Relaxed structures from a DFT study of a Si dangling bond (backed by three O) near the interface of SiO2 on the polar faces of 4H-SiC

They can include metastable forms and reference structures, such as a clean host or a free molecule. Learned potentials proposed many of the starting structures, and made any amorphous part.

A reaction's end (C91FH9O63Si120), relaxed in r2SCAN:
284
Lattice="11.0972 0 0 -0.4268 11.089 0 -0.8096 0.6209 25.9901" pbc="T T T"
C 4.059 4.634 0.502
C 4.929 1.632 0.642
C 3.169 7.624 0.621
C 7.959 1.041 0.728
C 0.972 5.301 0.723
C 6.156 6.862 0.694
C 8.274 9.026 0.695
C 10.848 0.11 0.755
C 1.884 2.381 0.752
C 10.012 3.051 0.776
C 7.031 3.889 0.77
C 9.182 6.066 0.808
C 0.181 8.288 0.796
C 5.301 9.815 0.776
C 2.315 10.559 0.751
Si 3.623 2.897 1.229
Si 2.753 5.853 1.166
Si 6.594 2.174 1.34
Si 5.737 5.129 1.288
Si 7.852 7.32 1.345
Si 4.876 8.084 1.326
Si 1.894 8.817 1.336
Si 7.032 10.32 1.262
Si 1.457 0.66 1.371
Si 0.604 3.578 1.375
Si 8.736 4.316 1.382
Si -0.227 6.585 1.429
Si 9.981 9.498 1.369
Si 4.031 11.041 1.356
Si 9.631 1.364 1.486
C 2.75 5.843 3.121
C 6.593 2.15 3.228
C 3.618 2.897 3.157
C 5.727 5.111 3.189
C 7.874 7.318 3.228
C 4.877 8.071 3.211
C 1.904 8.805 3.225
C 7.033 10.311 3.184
C 4.033 11.035 3.235
C 1.467 0.668 3.253
C 9.6 1.387 3.322
C 0.617 3.608 3.255
C 8.734 4.356 3.256
C -0.223 6.571 3.283
C 9.999 9.52 3.252
Si 5.308 3.386 3.836
Si 2.339 4.125 3.815
Si 7.437 5.594 3.848
Si 4.447 6.34 3.818
Si 1.496 7.072 3.846
Si 6.59 8.57 3.83
Si 6.17 0.428 3.854
Si 3.183 1.178 3.85
Si 0.209 1.895 3.913
Si 8.297 2.632 3.883
Si 10.444 4.843 3.885
Si 9.581 7.804 3.882
Si 3.605 9.306 3.859
Si 0.617 10.026 3.873
Si 8.725 10.75 3.891
C 6.169 0.417 5.748
C 5.312 3.381 5.739
C 2.342 4.125 5.729
C 7.441 5.596 5.741
C 4.453 6.343 5.724
C 1.492 7.074 5.743
C 6.589 8.566 5.731
C 3.183 1.173 5.754
C 0.2 1.897 5.789
C 8.296 2.632 5.765
C 10.442 4.85 5.765
C 9.584 7.808 5.766
C 3.606 9.304 5.755
C 0.62 10.03 5.769
C 8.723 10.755 5.773
Si 1.48 0.669 6.399
Si 9.578 1.396 6.383
Si 6.585 2.138 6.374
Si 3.612 2.893 6.382
Si 0.639 3.629 6.378
Si 8.727 4.361 6.37
Si 5.729 5.111 6.358
Si 2.762 5.844 6.379
Si -0.217 6.579 6.369
Si 7.864 7.328 6.36
Si 4.884 8.067 6.368
Si 1.906 8.799 6.386
Si 10.009 9.532 6.395
Si 7.014 10.278 6.392
Si 4.036 11.027 6.386
C 8.73 4.36 8.248
C 5.726 5.114 8.242
C -0.213 6.584 8.246
C 7.862 7.335 8.237
C 1.478 0.673 8.29
C 9.576 1.394 8.256
C 6.581 2.13 8.258
C 3.613 2.888 8.283
C 0.643 3.631 8.257
C 2.758 5.844 8.278
C 4.886 8.067 8.264
C 1.906 8.8 8.278
C 10.01 9.538 8.28
C 7.014 10.282 8.284
C 4.034 11.024 8.284
Si 6.992 3.861 8.839
Si 9.161 6.117 8.829
Si 7.873 0.921 8.915
Si 4.882 1.655 8.939
Si 1.909 2.404 8.924
Si 10.038 3.11 8.851
Si 4.033 4.611 8.918
Si 1.052 5.349 8.911
Si 6.163 6.834 8.889
Si 3.188 7.569 8.917
Si 0.197 8.304 8.902
Si 8.296 9.049 8.904
Si 5.308 9.787 8.921
Si 2.331 10.526 8.916
Si -0.665 11.269 8.909
C 10.05 3.099 10.714
C 6.984 3.852 10.691
C 9.161 6.123 10.679
C 7.877 0.926 10.827
C 1.907 2.413 10.832
C 4.037 4.613 10.826
C 1.05 5.347 10.822
C 6.165 6.834 10.788
C 3.192 7.571 10.824
C 0.192 8.299 10.793
C 8.295 9.049 10.8
C 5.309 9.787 10.827
C 2.326 10.528 10.805
C -0.669 11.278 10.801
C 4.879 1.654 10.869
Si 8.731 4.358 11.109
Si 1.471 0.679 11.415
Si 5.77 5.096 11.395
Si -0.259 6.565 11.404
Si 7.881 7.303 11.395
Si 1.895 8.803 11.424
Si 10.012 9.547 11.402
Si 7.019 10.283 11.446
Si 9.586 1.43 11.457
Si 6.605 2.167 11.454
Si 3.6 2.905 11.504
Si 0.603 3.626 11.461
Si 2.763 5.848 11.46
Si 4.901 8.064 11.469
Si 4.021 11.002 11.483
C 8.737 4.343 12.834
C 1.476 0.681 13.273
C 5.814 5.084 13.277
C -0.286 6.538 13.307
C 7.899 7.275 13.294
C 1.876 8.8 13.299
C 10.015 9.563 13.273
C 7.019 10.284 13.336
C 9.583 1.457 13.437
C 6.619 2.179 13.388
C 0.563 3.63 13.416
C 2.781 5.863 13.367
C 4.918 8.059 13.414
C 4.019 10.984 13.406
C 3.581 2.925 13.469
Si 7.635 5.442 13.809
Si 8.354 2.883 13.891
Si 10.194 4.797 13.862
Si 4.551 6.302 13.93
Si 1.419 7.078 13.907
Si 9.595 7.82 13.858
Si 0.616 10.049 13.895
Si 8.728 10.783 13.938
Si 6.167 0.432 13.972
Si 3.163 1.151 13.969
Si 0.225 1.878 14.001
Si 5.347 3.415 13.967
Si 6.661 8.532 13.975
Si 3.553 9.22 14.039
Si 2.243 4.2 14.053
C 8.718 4.411 15.159
H 1.26 7.152 15.354
O 9.538 7.955 15.49
O 0.669 10.217 15.542
O 6.055 0.441 15.59
O 2.959 1.031 15.602
O 5.517 3.624 15.601
O 4.786 6.164 15.562
O 6.99 8.573 15.609
O 8.735 10.531 15.571
O 0.43 1.665 15.664
O 1.982 4.487 15.67
O 3.318 8.944 15.655
Si 8.489 9.02 16.141
Si 1.533 0.549 16.23
H 8.699 4.451 16.245
Si 5.173 4.91 16.522
H 10.4 1.752 17.101
Si 2.395 5.131 17.11
O 2.451 6.747 17.106
Si 3.082 8.247 17.118
Si 6.221 0.754 17.152
O 7.442 1.8 17.317
O 3.872 4.548 17.407
O 6.261 5.287 17.657
O 8.768 8.977 17.708
O 4.883 1.461 17.754
O 4.551 8.198 17.771
O 1.227 11.508 17.831
O 6.09 10.417 17.874
O 10.009 1.528 17.957
O 2.09 9.105 18.07
O 1.496 4.581 18.339
Si 8.603 2.159 18.385
O 8.728 3.784 18.512
Si 5.584 9.07 18.636
O 8.966 6.495 18.692
Si 8.4 8.001 18.938
Si 1.48 10.327 18.942
O 6.789 8.071 19.035
Si 4.549 2.214 19.154
Si 5.915 5.016 19.24
O 2.988 2.601 19.289
O 5.48 3.489 19.422
Si 8.722 5.09 19.473
O 0.064 10.022 19.648
Si 1.876 3.703 19.664
O 8.149 1.466 19.777
F 4.792 5.981 19.765
O 4.859 9.558 19.98
O 7.241 5.246 20.119
O 0.517 2.995 20.201
O 2.508 10.67 20.169
O 4.969 1.166 20.301
O 9.049 8.595 20.279
O 9.804 4.877 20.644
Si 4.06 10.763 20.673
Si 10.093 9.703 20.817
O 2.423 4.641 20.894
Si 8.66 1.173 21.278
Si -0.522 3.606 21.3
O 9.255 11 21.303
O 9.506 2.487 21.73
O 1.048 6.704 21.753
O -0.228 9.039 22.075
O 7.346 0.919 22.209
Si 1.645 5.253 22.181
O 4.516 10.663 22.226
H 6.718 4.049 22.313
O 0.399 4.226 22.504
H 6.164 3.682 22.642
Si 0.194 7.647 22.754
Si 5.618 11.518 23.069
O 9.964 6.807 23.2
O 2.523 5.517 23.516
O 5.211 1.565 23.832
O 1.141 7.924 24.045
O 8.844 4.465 24.095
O 4.099 3.699 24.222
O 9.765 2.033 24.312
O 5.076 5.989 24.311
O 3.936 8.184 24.264
O 6.677 8.244 24.274
O 2.389 10.119 24.331
O 8.706 10.376 24.326
O 6.156 10.651 24.309
O -0.004 11.234 24.327
O 2.613 1.586 24.363
Si 9.595 5.884 24.468
Si 3.674 5.178 24.607
Si 4.067 2.203 24.75
Si 5.32 7.513 24.816
Si 2.442 8.563 24.762
Si 7.315 9.669 24.832
Si 1.495 11.319 24.899
Si 9.63 11.626 24.881
Si 8.798 3.125 25.038
O 7.443 2.144 25.318
O -0.089 5.671 25.281
O 8.55 6.768 25.35
H 0.993 3.014 25.647
H 6.253 4.497 25.665
H -0.647 8.861 25.69
H 4.458 10.447 25.674

A reaction's end (C91FH9O63Si120), relaxed in HSE06:
284
Lattice="11.0972 0 0 -0.4268 11.089 0 -0.8096 0.6209 25.9901" pbc="T T T"
C 4.056 4.636 0.515
C 3.166 7.626 0.638
C 7.962 1.049 0.741
C 4.93 1.635 0.662
C 0.972 5.304 0.739
C 6.153 6.865 0.715
C 8.271 9.033 0.713
C 10.848 0.115 0.78
C 1.884 2.382 0.774
C 10.012 3.053 0.801
C 7.03 3.892 0.786
C 9.185 6.07 0.816
C 0.181 8.291 0.817
C 5.303 9.819 0.793
C 2.315 10.562 0.774
Si 3.625 2.899 1.244
Si 2.752 5.854 1.185
Si 5.733 5.13 1.301
Si 4.874 8.088 1.342
Si 7.032 10.329 1.281
Si 1.457 0.663 1.393
Si 6.594 2.177 1.359
Si 0.605 3.581 1.396
Si 8.735 4.321 1.398
Si -0.227 6.586 1.449
Si 7.852 7.323 1.357
Si 1.893 8.82 1.355
Si 9.979 9.501 1.388
Si 4.032 11.045 1.373
Si 9.631 1.367 1.508
C 2.75 5.845 3.134
C 6.593 2.153 3.244
C 3.619 2.9 3.17
C 5.726 5.112 3.202
C 7.875 7.32 3.24
C 4.876 8.074 3.224
C 1.904 8.806 3.241
C 7.033 10.314 3.198
C 1.467 0.669 3.271
C 9.601 1.389 3.342
C 0.618 3.61 3.272
C 8.734 4.359 3.27
C -0.222 6.573 3.3
C 9.998 9.522 3.267
C 4.033 11.037 3.25
Si 5.308 3.388 3.847
Si 2.34 4.127 3.827
Si 4.447 6.342 3.828
Si 6.59 8.573 3.839
Si 6.169 0.43 3.866
Si 3.183 1.18 3.862
Si 0.209 1.897 3.927
Si 8.297 2.634 3.895
Si 10.443 4.845 3.897
Si 7.436 5.596 3.857
Si 1.497 7.073 3.857
Si 9.58 7.805 3.893
Si 3.605 9.308 3.871
Si 0.617 10.027 3.886
Si 8.724 10.752 3.904
C 5.311 3.382 5.746
C 2.343 4.126 5.737
C 7.44 5.597 5.748
C 4.453 6.344 5.731
C 6.589 8.567 5.737
C 6.169 0.418 5.757
C 3.183 1.174 5.763
C 0.2 1.898 5.799
C 8.295 2.633 5.774
C 10.442 4.85 5.774
C 1.493 7.074 5.751
C 9.583 7.808 5.774
C 3.606 9.305 5.763
C 0.62 10.03 5.778
C 8.723 10.755 5.783
Si 1.481 0.669 6.405
Si 9.577 1.396 6.386
Si 6.584 2.138 6.378
Si 3.612 2.894 6.388
Si 0.64 3.63 6.382
Si 8.726 4.362 6.373
Si 5.728 5.112 6.36
Si 2.762 5.845 6.383
Si -0.217 6.579 6.371
Si 7.863 7.329 6.362
Si 4.884 8.068 6.371
Si 1.907 8.799 6.39
Si 10.009 9.532 6.4
Si 7.014 10.279 6.396
Si 4.036 11.027 6.391
C 8.73 4.359 8.25
C 5.725 5.114 8.242
C -0.212 6.584 8.246
C 7.861 7.335 8.236
C 1.479 0.672 8.293
C 9.576 1.393 8.257
C 6.58 2.128 8.259
C 3.613 2.887 8.285
C 0.645 3.63 8.258
C 2.759 5.844 8.28
C 4.886 8.066 8.265
C 1.906 8.799 8.28
C 10.011 9.537 8.283
C 7.013 10.282 8.287
C 4.034 11.023 8.286
Si 10.04 3.107 8.847
Si 6.99 3.86 8.833
Si 9.162 6.117 8.822
Si 7.873 0.92 8.914
Si 4.882 1.654 8.938
Si 1.909 2.403 8.923
Si 4.033 4.61 8.915
Si 1.052 5.348 8.909
Si 6.163 6.833 8.886
Si 3.188 7.568 8.914
Si 0.197 8.303 8.9
Si 8.296 9.048 8.901
Si 5.308 9.786 8.92
Si 2.331 10.525 8.915
Si -0.665 11.268 8.907
C 10.052 3.095 10.707
C 6.982 3.849 10.682
C 9.162 6.122 10.669
C 7.877 0.925 10.823
C 1.907 2.411 10.828
C 4.037 4.611 10.82
C 1.051 5.344 10.817
C 6.165 6.832 10.781
C 3.192 7.569 10.818
C 0.193 8.297 10.789
C 8.294 9.047 10.794
C 5.308 9.786 10.822
C 2.326 10.526 10.802
C -0.669 11.276 10.797
C 4.879 1.652 10.866
Si 8.732 4.356 11.087
Si 1.471 0.677 11.405
Si 6.604 2.166 11.447
Si 5.771 5.094 11.383
Si 2.763 5.845 11.449
Si -0.259 6.562 11.393
Si 7.881 7.3 11.383
Si 1.896 8.801 11.415
Si 10.012 9.544 11.392
Si 7.019 10.281 11.436
Si 9.586 1.427 11.451
Si 3.6 2.903 11.496
Si 0.603 3.623 11.454
Si 4.9 8.062 11.459
Si 4.021 11 11.477
C 8.738 4.338 12.81
C 1.474 0.679 13.261
C 5.817 5.082 13.262
C -0.287 6.531 13.292
C 7.9 7.269 13.277
C 1.877 8.797 13.289
C 10.015 9.558 13.26
C 7.019 10.28 13.323
C 9.581 1.453 13.427
C 6.619 2.178 13.379
C 0.563 3.627 13.407
C 2.783 5.86 13.352
C 4.918 8.057 13.398
C 4.018 10.981 13.399
C 3.581 2.922 13.457
Si 10.192 4.792 13.839
Si 7.637 5.436 13.784
Si 9.595 7.814 13.84
Si 8.355 2.882 13.868
Si 4.554 6.3 13.91
Si 1.419 7.072 13.888
Si 0.617 10.046 13.879
Si 8.728 10.774 13.925
Si 6.168 0.429 13.96
Si 3.159 1.148 13.957
Si 0.223 1.873 13.989
Si 5.347 3.416 13.953
Si 2.247 4.197 14.036
Si 6.663 8.526 13.952
Si 3.554 9.216 14.028
C 8.718 4.407 15.126
H 1.26 7.141 15.335
O 4.794 6.169 15.54
O 9.537 7.941 15.47
O 0.669 10.214 15.523
O 6.064 0.438 15.577
O 2.948 1.029 15.586
O 0.422 1.656 15.649
O 5.507 3.633 15.584
O 6.989 8.559 15.583
O 3.328 8.941 15.646
O 8.733 10.509 15.555
O 2.001 4.484 15.654
Si 8.483 8.999 16.117
Si 1.525 0.543 16.212
H 8.701 4.447 16.211
Si 5.184 4.922 16.502
Si 6.207 0.743 17.14
H 10.386 1.755 17.082
Si 2.399 5.142 17.087
O 2.435 6.756 17.079
Si 3.072 8.249 17.105
O 7.437 1.768 17.328
O 3.884 4.591 17.403
O 6.274 5.287 17.637
O 4.87 1.455 17.729
O 8.74 8.937 17.686
O 4.526 8.183 17.794
O 1.218 11.494 17.812
O 10.007 1.542 17.944
O 6.053 10.403 17.864
O 2.079 9.101 18.056
O 1.507 4.596 18.319
Si 8.596 2.148 18.384
O 8.7 3.774 18.498
Si 5.562 9.069 18.643
O 8.914 6.471 18.712
Si 8.376 7.988 18.934
Si 1.473 10.322 18.931
Si 4.537 2.21 19.126
O 6.766 8.073 19.051
Si 5.85 5.032 19.213
O 2.98 2.609 19.264
O 5.469 3.481 19.378
Si 8.688 5.06 19.474
Si 1.88 3.718 19.643
O 0.064 10.014 19.645
H 4.821 5.939 19.707
O 8.168 1.468 19.785
O 4.846 9.554 19.991
O 7.197 5.196 20.133
O 0.52 3.021 20.174
O 2.502 10.665 20.154
O 4.954 1.162 20.268
O 9.05 8.583 20.257
O 9.755 4.837 20.654
Si 4.049 10.77 20.669
Si 10.091 9.684 20.809
O 2.435 4.66 20.866
Si 8.669 1.157 21.284
Si -0.516 3.591 21.292
O 9.243 10.969 21.296
O 9.554 2.444 21.735
H 6.876 4.44 21.675
O 1.056 6.696 21.757
O -0.235 9.012 22.063
O 7.353 0.906 22.206
Si 1.659 5.247 22.171
O 4.51 10.693 22.218
F 6.576 3.927 22.395
O 0.417 4.218 22.477
Si 0.204 7.636 22.762
Si 5.62 11.531 23.07
O 9.983 6.795 23.224
O 2.536 5.5 23.505
O 5.214 1.554 23.862
O 1.157 7.924 24.041
O 8.868 4.467 24.132
O 4.099 3.698 24.249
O 9.755 2.031 24.338
O 5.066 6 24.331
O 3.939 8.198 24.288
O 6.678 8.243 24.306
O 6.16 10.645 24.296
O 2.618 1.586 24.388
O 2.378 10.122 24.354
O 8.708 10.378 24.359
O -0.005 11.247 24.355
Si 9.608 5.884 24.498
Si 3.676 5.175 24.616
Si 4.073 2.203 24.767
Si 5.315 7.518 24.84
Si 2.442 8.569 24.779
Si 7.311 9.675 24.849
Si 1.494 11.325 24.923
Si 9.628 11.63 24.909
Si 8.795 3.125 25.064
O -0.081 5.683 25.316
O 7.448 2.143 25.357
O 8.566 6.769 25.376
H 0.994 3.011 25.67
H 6.25 4.498 25.682
H -0.648 8.866 25.713
H 4.464 10.453 25.691

A reaction's end (C91FH9O63Si120), relaxed in HSE06:
284
Lattice="11.0972 0 0 -0.4268 11.089 0 -0.8096 0.6209 25.9901" pbc="T T T"
C 4.053 4.636 0.515
C 3.159 7.627 0.64
C 7.957 1.05 0.743
C 4.93 1.635 0.657
C 0.961 5.303 0.733
C 6.149 6.865 0.717
C 8.266 9.034 0.713
C 10.844 0.117 0.779
C 1.881 2.384 0.771
C 10.007 3.054 0.802
C 7.026 3.893 0.79
C 9.177 6.07 0.818
C 0.175 8.293 0.815
C 5.299 9.819 0.791
C 2.311 10.564 0.771
Si 3.622 2.899 1.242
Si 2.744 5.853 1.18
Si 5.729 5.131 1.304
Si 4.868 8.088 1.341
Si 7.027 10.33 1.281
Si 1.453 0.665 1.392
Si 6.591 2.178 1.362
Si 0.6 3.581 1.396
Si 8.73 4.322 1.402
Si -0.233 6.587 1.446
Si 7.847 7.325 1.36
Si 1.887 8.822 1.355
Si 9.974 9.503 1.387
Si 4.028 11.046 1.37
Si 9.627 1.368 1.509
C 2.745 5.845 3.13
C 6.588 2.154 3.245
C 3.615 2.9 3.168
C 5.721 5.114 3.202
C 7.87 7.322 3.241
C 4.871 8.075 3.223
C 1.899 8.808 3.24
C 7.028 10.316 3.198
C 4.029 11.039 3.248
C 1.463 0.67 3.269
C 9.596 1.39 3.341
C 0.614 3.611 3.271
C 8.73 4.359 3.272
C -0.227 6.574 3.297
C 9.993 9.524 3.266
Si 5.304 3.389 3.848
Si 2.337 4.128 3.825
Si 4.442 6.344 3.827
Si 6.586 8.575 3.839
Si 6.165 0.431 3.866
Si 3.18 1.181 3.861
Si 0.205 1.898 3.926
Si 8.292 2.635 3.896
Si 10.44 4.846 3.897
Si 7.431 5.597 3.859
Si 1.492 7.074 3.855
Si 9.576 7.807 3.893
Si 3.601 9.31 3.869
Si 0.613 10.029 3.885
Si 8.72 10.753 3.904
C 5.308 3.383 5.745
C 2.34 4.128 5.734
C 7.437 5.598 5.748
C 4.449 6.346 5.729
C 1.49 7.076 5.748
C 6.585 8.568 5.736
C 6.165 0.419 5.755
C 3.18 1.175 5.761
C 0.197 1.899 5.798
C 8.292 2.634 5.773
C 10.439 4.852 5.772
C 9.58 7.81 5.772
C 3.603 9.307 5.761
C 0.617 10.032 5.777
C 8.719 10.757 5.781
Si 1.478 0.671 6.404
Si 9.574 1.397 6.386
Si 6.581 2.14 6.377
Si 3.609 2.895 6.387
Si 0.637 3.631 6.381
Si 8.723 4.364 6.372
Si 5.724 5.114 6.36
Si 2.758 5.846 6.382
Si -0.22 6.581 6.37
Si 7.859 7.331 6.362
Si 4.88 8.07 6.37
Si 1.903 8.801 6.389
Si 10.006 9.534 6.399
Si 7.01 10.28 6.396
Si 4.032 11.029 6.39
C 8.728 4.361 8.248
C 5.722 5.116 8.241
C -0.215 6.586 8.244
C 7.858 7.337 8.235
C 1.476 0.674 8.291
C 9.573 1.395 8.255
C 6.577 2.13 8.258
C 3.61 2.889 8.283
C 0.642 3.632 8.256
C 2.756 5.846 8.278
C 4.883 8.068 8.263
C 1.904 8.801 8.278
C 10.008 9.539 8.281
C 7.01 10.284 8.285
C 4.031 11.025 8.285
Si 10.037 3.109 8.846
Si 6.988 3.862 8.831
Si 9.159 6.12 8.821
Si 7.871 0.922 8.913
Si 4.879 1.656 8.938
Si 1.907 2.405 8.922
Si 4.03 4.612 8.915
Si 1.05 5.35 8.908
Si 6.16 6.836 8.885
Si 3.186 7.57 8.914
Si 0.195 8.305 8.898
Si 8.293 9.05 8.9
Si 5.305 9.788 8.919
Si 2.329 10.527 8.913
Si -0.667 11.27 8.905
C 10.05 3.097 10.704
C 6.98 3.852 10.679
C 9.16 6.125 10.667
C 7.876 0.926 10.82
C 1.905 2.414 10.826
C 4.035 4.613 10.819
C 1.049 5.346 10.815
C 6.163 6.835 10.779
C 3.19 7.571 10.817
C 0.191 8.299 10.786
C 8.292 9.05 10.792
C 5.306 9.788 10.821
C 2.325 10.528 10.799
C -0.671 11.279 10.794
C 4.877 1.655 10.863
Si 8.73 4.358 11.085
Si 1.469 0.679 11.403
Si 9.585 1.43 11.449
Si 6.603 2.168 11.443
Si 5.769 5.097 11.381
Si 2.762 5.847 11.449
Si -0.26 6.564 11.391
Si 7.879 7.303 11.382
Si 1.894 8.803 11.413
Si 10.011 9.546 11.389
Si 7.017 10.284 11.435
Si 3.598 2.905 11.496
Si 0.601 3.625 11.453
Si 4.899 8.064 11.459
Si 4.019 11.002 11.476
C 8.737 4.341 12.807
C 1.474 0.681 13.259
C 5.816 5.084 13.259
C -0.286 6.534 13.29
C 7.899 7.271 13.275
C 1.875 8.799 13.285
C 10.014 9.561 13.256
C 7.017 10.284 13.323
C 9.581 1.456 13.423
C 6.62 2.181 13.37
C 0.56 3.629 13.404
C 2.782 5.862 13.352
C 4.918 8.059 13.399
C 4.017 10.984 13.396
C 3.579 2.926 13.457
Si 10.191 4.795 13.837
Si 7.636 5.439 13.783
Si 9.595 7.816 13.835
Si 8.354 2.885 13.865
Si 5.348 3.416 13.947
Si 4.553 6.301 13.911
Si 1.419 7.075 13.889
Si 0.615 10.049 13.876
Si 8.727 10.778 13.921
Si 6.167 0.436 13.957
Si 3.158 1.15 13.956
Si 0.222 1.875 13.987
Si 2.241 4.201 14.037
Si 6.664 8.529 13.954
Si 3.552 9.218 14.025
C 8.717 4.409 15.123
H 1.26 7.147 15.336
O 4.795 6.161 15.539
O 9.542 7.946 15.464
O 0.667 10.216 15.52
O 6.058 0.468 15.572
O 2.949 1.031 15.585
O 0.424 1.658 15.647
O 5.52 3.626 15.576
O 6.998 8.563 15.583
O 3.318 8.942 15.639
O 8.737 10.517 15.55
O 1.978 4.494 15.651
Si 8.494 9.006 16.115
Si 1.526 0.544 16.211
H 8.7 4.449 16.208
Si 5.174 4.907 16.497
Si 6.227 0.76 17.136
H 10.393 1.76 17.077
Si 2.398 5.138 17.088
O 2.461 6.75 17.079
Si 3.078 8.253 17.103
O 7.445 1.8 17.317
O 3.872 4.548 17.375
O 6.26 5.274 17.636
O 8.775 8.948 17.679
O 4.891 1.449 17.757
O 4.537 8.228 17.774
O 6.108 10.415 17.829
O 1.223 11.489 17.811
O 10.013 1.546 17.938
O 2.068 9.09 18.051
O 1.507 4.603 18.326
Si 8.607 2.161 18.379
O 8.719 3.784 18.508
Si 5.596 9.09 18.614
O 8.957 6.483 18.703
Si 8.4 7.994 18.921
Si 1.479 10.315 18.928
O 6.791 8.08 19.012
Si 4.536 2.216 19.142
Si 5.912 5.005 19.215
O 2.979 2.615 19.261
O 5.471 3.486 19.405
Si 8.709 5.079 19.48
Si 1.875 3.719 19.648
F 4.785 5.971 19.721
O 0.075 10.024 19.659
O 8.17 1.463 19.772
O 4.908 9.614 19.959
O 7.223 5.232 20.112
O 2.523 10.651 20.14
O 0.516 3.012 20.176
O 4.935 1.192 20.311
O 9.053 8.594 20.254
O 9.781 4.854 20.654
Si 4.065 10.776 20.663
Si 10.094 9.689 20.813
O 2.419 4.643 20.887
Si 8.668 1.161 21.273
Si -0.518 3.593 21.292
H 3.805 7.429 21.257
O 9.244 10.975 21.303
O 9.535 2.456 21.729
O 1.026 6.677 21.77
H 3.807 7.754 21.925
O -0.241 9.011 22.071
O 7.345 0.934 22.198
Si 1.644 5.235 22.184
O 4.52 10.673 22.215
O 0.405 4.2 22.494
Si 0.188 7.631 22.768
Si 5.62 11.527 23.06
O 9.959 6.8 23.23
O 2.516 5.484 23.524
O 5.216 1.567 23.834
O 1.146 7.918 24.047
O 8.823 4.465 24.128
O 4.125 3.704 24.245
O 9.745 2.036 24.338
O 5.061 6.004 24.326
O 3.93 8.202 24.306
O 6.668 8.252 24.306
O 2.366 10.121 24.35
O 6.164 10.659 24.297
O 2.624 1.588 24.383
O 8.707 10.38 24.36
O -0.007 11.261 24.352
Si 9.581 5.881 24.495
Si 3.672 5.175 24.619
Si 4.079 2.205 24.76
Si 5.311 7.521 24.843
Si 2.428 8.569 24.784
Si 7.308 9.679 24.849
Si 1.492 11.33 24.92
Si 9.624 11.635 24.907
Si 8.788 3.126 25.07
O -0.108 5.673 25.312
O 7.437 2.15 25.358
O 8.542 6.764 25.377
H 0.989 3.013 25.668
H 6.246 4.502 25.686
H -0.653 8.869 25.711
H 4.459 10.451 25.688
